Relaxed point defects in Ru3Ti (Pm-3m)

Each is one defect in a periodic cell, named by the atoms that it adds and removes. Nearby atoms may have rearranged, and its site needn't be the most stable one. Unless it was free, the lattice is the bulk crystal's, which may come from another functional.

One Ti vacancy (Ru36Ti11), relaxed in r2SCAN:
47
Lattice="3.8253 7.6507 3.8253 3.8253 3.8253 -7.6507 -7.6507 3.8253 3.8253" pbc="T T T"
Ru 1.983 3.825 -5.808
Ru 3.829 5.666 -5.834
Ti 0.086 7.621 -3.854
Ru 1.913 1.913 -3.825
Ti 0.004 3.825 -3.829
Ru 1.935 5.711 -3.841
Ti 3.842 7.651 -3.842
Ru 5.834 9.636 -3.829
Ru -2.017 7.62 -2.017
Ru -1.913 3.825 -1.913
Ru 1.891 3.836 -1.88
Ru 3.825 5.738 -1.913
Ru 0.004 5.76 -1.932
Ru 1.929 7.651 -1.929
Ru -0.023 9.524 -1.939
Ru 3.841 9.59 -1.935
Ru 1.88 11.465 -1.891
Ru 0.009 1.872 -1.85
Ti 3.854 7.68 -0.086
Ru -1.85 1.872 0.009
Ti -3.829 3.825 0.004
Ti 0.002 3.961 0.002
Ru -1.932 5.76 0.004
Ru 1.939 5.778 0.023
Ti 0 7.651 0
Ru -1.939 9.524 -0.023
Ru 1.932 9.541 -0.004
Ti -0.002 11.34 -0.002
Ru 1.85 13.429 -0.009
Ti -3.854 7.621 0.086
Ru -0.009 13.429 1.85
Ru -3.825 1.913 1.913
Ru -1.88 3.836 1.891
Ru 1.913 3.825 1.913
Ru -3.841 5.711 1.935
Ru 0.023 5.778 1.939
Ru -1.929 7.651 1.929
Ru -0.004 9.541 1.932
Ru -1.891 11.465 1.88
Ru -5.808 3.825 1.983
Ru 2.017 7.682 2.017
Ru -5.834 5.666 3.829
Ru -1.913 5.738 3.825
Ti -3.842 7.651 3.842
Ru -1.935 9.59 3.841
Ti -0.086 7.68 3.854
Ru -3.829 9.636 5.834

One Ru vacancy (Ru35Ti12), relaxed in r2SCAN:
47
Lattice="3.8253 7.6507 3.8253 3.8253 3.8253 -7.6507 -7.6507 3.8253 3.8253" pbc="T T T"
Ru 1.897 3.89 -5.744
Ru 1.91 5.718 -3.889
Ti -0.048 3.826 -3.757
Ti 0 7.651 -3.825
Ti 3.805 7.673 -3.811
Ru 5.738 9.563 -3.825
Ru 3.829 5.741 -1.978
Ru -0.003 5.802 -1.955
Ru -1.919 3.828 -1.882
Ru 1.913 3.825 -1.913
Ru -3.828 5.789 -1.917
Ru -1.911 7.723 -1.882
Ru 1.936 7.651 -1.907
Ru 0.064 9.567 -1.904
Ru 3.865 9.643 -1.919
Ru -1.897 11.411 -1.906
Ru 1.913 11.476 -1.913
Ru -0.004 1.909 -1.847
Ti 0.022 3.896 -0.052
Ru -1.905 9.554 -0.058
Ru -1.913 5.738 0
Ru 1.94 5.734 0.001
Ti 0.055 7.619 0.039
Ti 3.825 7.651 0
Ru 1.945 9.545 0.003
Ru 5.71 9.567 -0.001
Ru 1.896 13.395 0.007
Ti 0.02 15.279 -0.015
Ru -1.92 1.922 0.058
Ti -3.847 7.58 0.052
Ti 0.049 11.467 0.061
Ru -1.914 3.753 1.882
Ru 0.003 5.687 1.917
Ru -1.907 7.648 1.882
Ru 1.928 7.641 1.924
Ru 0 9.563 1.913
Ru -1.928 11.485 1.901
Ru -3.823 5.674 1.955
Ru -1.896 5.732 3.818
Ti -3.777 7.65 3.757
Ti -0.049 7.66 3.764
Ru -1.945 9.581 3.823
Ti -0.055 11.507 3.786
Ru -5.735 5.758 3.889
Ru -3.865 9.484 5.745
Ru -0.064 9.56 5.73
Ru -1.936 11.476 5.732
